Relaxed structures: P-6m2 WC(10-11) on P63/mmc WB2(10-12)

4 cells of WC(10-11) on 1 of WB2(10-12), with [1-210] along [1-210]; the film is strained by +3.5% and −1.9% in the plane and −0.4% along its normal. The learned potential PET-MAD placed the film on the substrate, for up to three pairs of terminations. DFT then relaxed up to 6 Å on each side of the interface, with the rest of the substrate held and the rest of the film rigid, and the same atoms of each slab alone.

The interface (40 B, 28 C and 48 W atoms), relaxed in r2SCAN+rVV10:
116
Lattice="3.0059 0 0 0 14.8714 0 0 0 38.4" pbc="T T F"
W 3.004 12.552 6.939
B 1.503 14.205 6.976
B 0 14.77 7.408
B 1.503 3.631 7.563
W 0.002 5.317 7.728
B 1.504 7.039 7.739
B 0 10.489 7.802
B 1.502 11.232 8.015
W 1.505 1.434 8.163
B 0.001 3.16 8.205
B 0.001 7.454 8.427
W 1.506 9.157 8.896
W 1.502 13.333 9.196
B 0 0.204 9.408
B 3.005 4.426 9.78
W 1.503 6.189 10
B 1.503 11.259 9.984
B 1.503 0.523 10.233
B 0.001 7.949 10.211
W 3.005 2.32 10.524
B 3.005 12.156 10.527
B 1.502 4.088 10.775
B 1.503 8.265 11.047
W 0.001 10.061 11.305
W 0 14.218 11.625
B 1.503 1.136 11.866
B 1.503 5.311 12.159
W 0 7.079 12.424
B 0 12.136 12.387
B 0 1.44 12.679
B 1.503 8.875 12.679
W 1.503 3.236 12.934
B 1.503 13.051 12.971
B 0 5.004 13.2
B 0 9.168 13.469
W 1.503 10.97 13.722
W 1.503 0.295 14.081
B 0 2.077 14.35
B 0 6.185 14.584
W 1.503 7.964 14.815
B 1.503 13.056 14.805
B 0 9.756 15.09
B 1.503 2.401 15.216
B 0 13.954 15.363
W 0 4.139 15.476
B 1.503 5.891 15.588
B 1.503 10.039 15.891
W 0 11.851 16.084
W 0 1.237 16.553
B 1.503 7.127 16.928
B 1.503 2.94 17.017
W 0 8.825 17.195
B 0 13.986 17.224
B 1.503 10.523 17.575
B 0 6.754 17.745
B 1.503 14.786 17.77
B 0 3.279 17.905
W 1.503 5.093 17.892
B 0 10.927 18.305
W 1.503 12.679 18.269
W 1.503 2.907 19.866
W 0 6.704 19.911
W 1.503 10.36 19.981
W 0 14.246 19.969
C 1.503 5.096 20.122
C 1.503 12.592 20.331
C 0 1.445 20.366
C 0 8.808 20.368
W 0 4.585 21.73
W 1.503 0.916 21.83
W 1.503 8.311 21.818
W 0 12.049 21.81
C 1.503 3.05 22.074
C 0 6.694 22.136
C 1.503 10.468 22.148
C 0 14.186 22.14
W 0 2.529 23.676
W 1.503 6.214 23.67
W 0 9.95 23.692
W 1.503 13.671 23.687
C 1.503 0.947 24.003
C 0 4.651 23.978
C 1.503 8.36 23.999
C 0 12.099 24.008
W 0 0.423 25.551
W 1.503 4.141 25.551
W 0 7.859 25.551
W 1.503 11.577 25.551
C 0.001 2.564 25.873
C 1.504 6.282 25.873
C 0.001 10 25.873
C 1.504 13.718 25.873
W 1.503 2.052 27.435
W 0 5.77 27.435
W 1.503 9.488 27.435
W 0 13.206 27.435
C 0.001 0.474 27.747
C 1.504 4.192 27.747
C 0.001 7.91 27.747
C 1.504 11.628 27.747
W 0 3.678 29.332
W 1.503 7.396 29.332
W 0 11.114 29.332
W 1.503 14.832 29.332
C 1.504 2.089 29.631
C 0.001 5.807 29.631
C 1.504 9.525 29.631
C 0.001 13.243 29.631
W 3.005 1.54 31.183
W 1.502 5.258 31.183
W 3.005 8.976 31.183
W 1.502 12.694 31.183
C 1.504 0.043 31.471
C 0.001 3.761 31.471
C 1.504 7.478 31.471
C 0.001 11.196 31.471

The strained slab of P-6m2 WC(10-11) alone (28 C and 28 W atoms), relaxed in r2SCAN+rVV10:
56
Lattice="3.0059 0 0 0 14.8714 0 0 0 25.6" pbc="T T F"
W 1.504 2.977 7.08
W 0.001 6.695 7.08
W 1.504 10.413 7.08
W 0.001 14.131 7.08
C 0.001 1.416 7.281
C 1.504 5.134 7.281
C 0.001 8.852 7.281
C 1.504 12.57 7.281
W 1.504 0.9 8.863
W 0.001 4.618 8.863
W 1.504 8.336 8.863
W 0.001 12.054 8.863
C 1.504 3.035 9.165
C 0.001 6.753 9.165
C 1.504 10.471 9.165
C 0.001 14.188 9.165
W 0.001 2.52 10.739
W 1.504 6.238 10.739
W 0.001 9.956 10.739
W 1.504 13.674 10.739
C 1.504 0.946 11.056
C 0.001 4.663 11.056
C 1.504 8.381 11.056
C 0.001 12.099 11.056
W 0.001 0.43 12.611
W 1.504 4.148 12.611
W 0.001 7.866 12.611
W 1.504 11.584 12.611
C 0.002 2.571 12.933
C 1.505 6.289 12.933
C 0.002 10.006 12.933
C 1.505 13.724 12.933
W 1.504 2.059 14.496
W 0.001 5.777 14.496
W 1.504 9.494 14.496
W 0.001 13.212 14.496
C 0.002 0.481 14.807
C 1.505 4.199 14.807
C 0.002 7.917 14.807
C 1.505 11.634 14.807
W 0.001 3.685 16.392
W 1.504 7.403 16.392
W 0.001 11.121 16.392
W 1.504 14.839 16.392
C 1.504 2.096 16.691
C 0.002 5.814 16.691
C 1.504 9.531 16.691
C 0.002 13.249 16.691
W 0 1.547 18.244
W 1.503 5.265 18.244
W 0 8.983 18.244
W 1.503 12.7 18.244
C 1.505 0.049 18.531
C 0.002 3.767 18.531
C 1.505 7.485 18.531
C 0.002 11.203 18.531
